Relaxed structures: P63/mmc Co(0001) on P-62m Pd2Si(0001)

7 cells of Co(0001) on 1 of Pd2Si(0001), with [5-4-10] along [11-20]; the film is strained by −0.9% and −0.9% in the plane and +1.0% along its normal. The learned potential PET-MAD placed the film on the substrate, for up to three pairs of terminations. DFT then relaxed up to 6 Å on each side of the interface, with the rest of the substrate held and the rest of the film rigid, and the same atoms of each slab alone.

The interface (Co42Pd24Si12), relaxed in r2SCAN+rVV10:
78
Lattice="6.4656 0 0 -3.2328 5.5994 0 0 0 38.4" pbc="T T F"
Si 0 0.002 7.026
Pd 2.461 0 7.153
Pd 5.233 2.133 7.153
Pd 2.002 3.471 7.155
Si 3.232 1.868 8.61
Si 0 3.735 8.614
Pd 4.737 0.002 8.805
Pd 0.864 1.499 8.803
Pd -2.368 4.103 8.803
Si 0 0 10.518
Pd 2.554 0 10.533
Pd 5.186 2.211 10.533
Pd 1.955 3.389 10.533
Pd 4.753 0 12.242
Pd 0.856 1.483 12.242
Si 3.233 1.867 12.242
Si 0 3.733 12.242
Pd -2.377 4.116 12.242
Si 0 0 13.987
Pd 2.544 0 13.987
Pd -1.272 2.203 13.987
Pd 1.961 3.396 13.987
Pd 0.833 1.491 15.723
Si 3.233 1.866 15.652
Si -0.002 3.734 15.721
Pd -2.361 4.133 15.721
Pd 1.527 5.574 15.724
Pd 2.56 0.088 17.457
Pd 5.108 2.171 17.458
Pd 2.039 3.332 17.463
Si -3.231 5.598 17.459
Pd 0.807 1.492 19.171
Si 0.002 3.732 19.151
Pd -2.34 4.155 19.174
Pd 1.538 5.55 19.171
Si 3.236 1.865 19.268
Co 0.001 0.001 21.296
Co -0.469 2.389 21.285
Co 1.401 3.998 21.286
Co -0.927 4.811 21.287
Co 4.137 0.827 21.448
Co 1.884 1.604 21.446
Co 3.683 3.168 21.45
Co 1.385 0.25 23.315
Co 5.559 1.072 23.315
Co 0.911 2.669 23.302
Co -1.375 3.476 23.305
Co 2.76 4.276 23.315
Co 0.468 5.052 23.304
Co 3.233 1.865 23.399
Co 0.002 0.007 25.389
Co 4.163 0.8 25.399
Co 1.841 1.606 25.399
Co -0.467 2.407 25.39
Co 3.7 3.214 25.398
Co 1.39 3.999 25.389
Co -0.917 4.812 25.389
Co 1.387 0.272 27.368
Co 5.544 1.071 27.368
Co 3.235 1.871 27.368
Co 0.926 2.671 27.368
Co -1.384 3.471 27.368
Co 2.773 4.271 27.368
Co 0.464 5.071 27.368
Co 0.002 0.005 29.389
Co 4.159 0.805 29.389
Co 1.849 1.605 29.389
Co -0.46 2.405 29.389
Co 3.697 3.204 29.389
Co 1.387 4.004 29.389
Co -0.922 4.804 29.389
Co 1.387 0.272 31.41
Co 5.544 1.071 31.41
Co 3.235 1.871 31.41
Co 0.926 2.671 31.41
Co -1.384 3.471 31.41
Co 2.773 4.271 31.41
Co 0.464 5.071 31.41

The strained slab of P63/mmc Co(0001) alone (Co42), relaxed in r2SCAN+rVV10:
42
Lattice="6.4656 0 0 -3.2328 5.5994 0 0 0 24" pbc="T T F"
Co 4.157 0.798 7.019
Co 1.847 1.598 7.019
Co -0.462 2.398 7.019
Co 3.695 3.198 7.019
Co 1.385 3.998 7.019
Co -0.924 4.798 7.019
Co 3.233 5.598 7.019
Co 1.383 0.26 8.955
Co 5.54 1.06 8.955
Co 3.23 1.859 8.955
Co 0.921 2.659 8.955
Co -1.388 3.459 8.955
Co 2.769 4.259 8.955
Co 0.459 5.059 8.955
Co 0 0.001 11.03
Co 4.156 0.801 11.03
Co 1.847 1.601 11.03
Co -0.462 2.401 11.03
Co 3.694 3.201 11.03
Co 1.385 4.001 11.03
Co -0.924 4.801 11.03
Co 1.384 0.264 13.011
Co 5.541 1.064 13.011
Co 3.232 1.864 13.011
Co 0.922 2.664 13.011
Co -1.387 3.464 13.011
Co 2.77 4.263 13.011
Co 0.461 5.063 13.011
Co 4.155 0.797 15.032
Co 1.846 1.597 15.032
Co -0.463 2.397 15.032
Co 3.693 3.197 15.032
Co 1.384 3.997 15.032
Co -0.925 4.797 15.032
Co 3.231 5.597 15.032
Co 1.384 0.264 17.053
Co 5.541 1.064 17.053
Co 3.232 1.864 17.053
Co 0.922 2.664 17.053
Co -1.387 3.464 17.053
Co 2.77 4.263 17.053
Co 0.461 5.063 17.053

The interface (Co42Pd24Si12), relaxed in r2SCAN+rVV10:
78
Lattice="6.4656 0 0 -3.2328 5.5994 0 0 0 38.4" pbc="T T F"
Pd 0.886 1.543 7.09
Pd -2.342 4.059 7.089
Pd 1.451 5.595 7.09
Si 3.231 1.868 7.36
Si -0.002 3.733 7.385
Si 0 0 8.713
Pd 2.513 0.008 8.82
Pd 5.2 2.173 8.819
Pd 1.981 3.42 8.821
Pd 4.761 0 10.538
Pd 0.851 1.479 10.537
Pd -2.378 4.123 10.537
Si 3.231 1.868 10.61
Si 0.001 3.735 10.604
Si 0 0 12.277
Pd 2.544 0 12.277
Pd -1.272 2.203 12.277
Pd 1.961 3.396 12.277
Pd 4.753 0 14.022
Pd 0.856 1.483 14.022
Si 3.233 1.867 14.022
Si 0 3.733 14.022
Pd -2.377 4.116 14.022
Si 0 0.001 15.73
Pd 1.924 3.397 15.747
Pd -0.671 5.569 15.749
Pd -1.252 2.234 15.75
Si 0.001 3.732 17.41
Pd 4.788 0.051 17.455
Pd 0.887 1.427 17.455
Pd 4.026 4.12 17.454
Si 3.235 1.866 17.632
Pd -1.167 2.271 19.073
Pd 1.851 3.453 19.075
Pd -0.682 5.472 19.076
Si 0.004 0.001 19.341
Co -0.001 3.735 21.094
Co 3.723 0.555 21.258
Co -0.457 1.339 21.319
Co 1.846 2.097 21.254
Co 4.123 2.953 21.253
Co 2.302 4.539 21.319
Co -1.847 5.328 21.322
Co 2.317 0.801 23.231
Co 4.617 1.613 23.229
Co 0.471 2.424 23.208
Co 2.766 3.198 23.229
Co -1.371 3.986 23.209
Co 0.903 4.8 23.21
Co 0.001 0.005 23.269
Co 3.697 0.534 25.289
Co -0.467 1.339 25.292
Co 1.838 2.125 25.288
Co 4.144 2.938 25.288
Co -0.007 3.732 25.298
Co 2.297 4.53 25.292
Co -1.849 5.328 25.292
Co 6.461 0.001 27.268
Co 2.305 0.801 27.268
Co 4.614 1.601 27.268
Co 0.457 2.4 27.268
Co 2.766 3.2 27.268
Co -1.39 4 27.268
Co 0.919 4.8 27.268
Co 3.69 0.534 29.29
Co -0.466 1.334 29.29
Co 1.843 2.134 29.29
Co 4.152 2.934 29.29
Co -0.005 3.734 29.29
Co 2.305 4.534 29.29
Co -1.852 5.333 29.29
Co 6.461 0.001 31.311
Co 2.305 0.801 31.311
Co 4.614 1.601 31.311
Co 0.457 2.4 31.311
Co 2.766 3.2 31.311
Co -1.39 4 31.311
Co 0.919 4.8 31.311
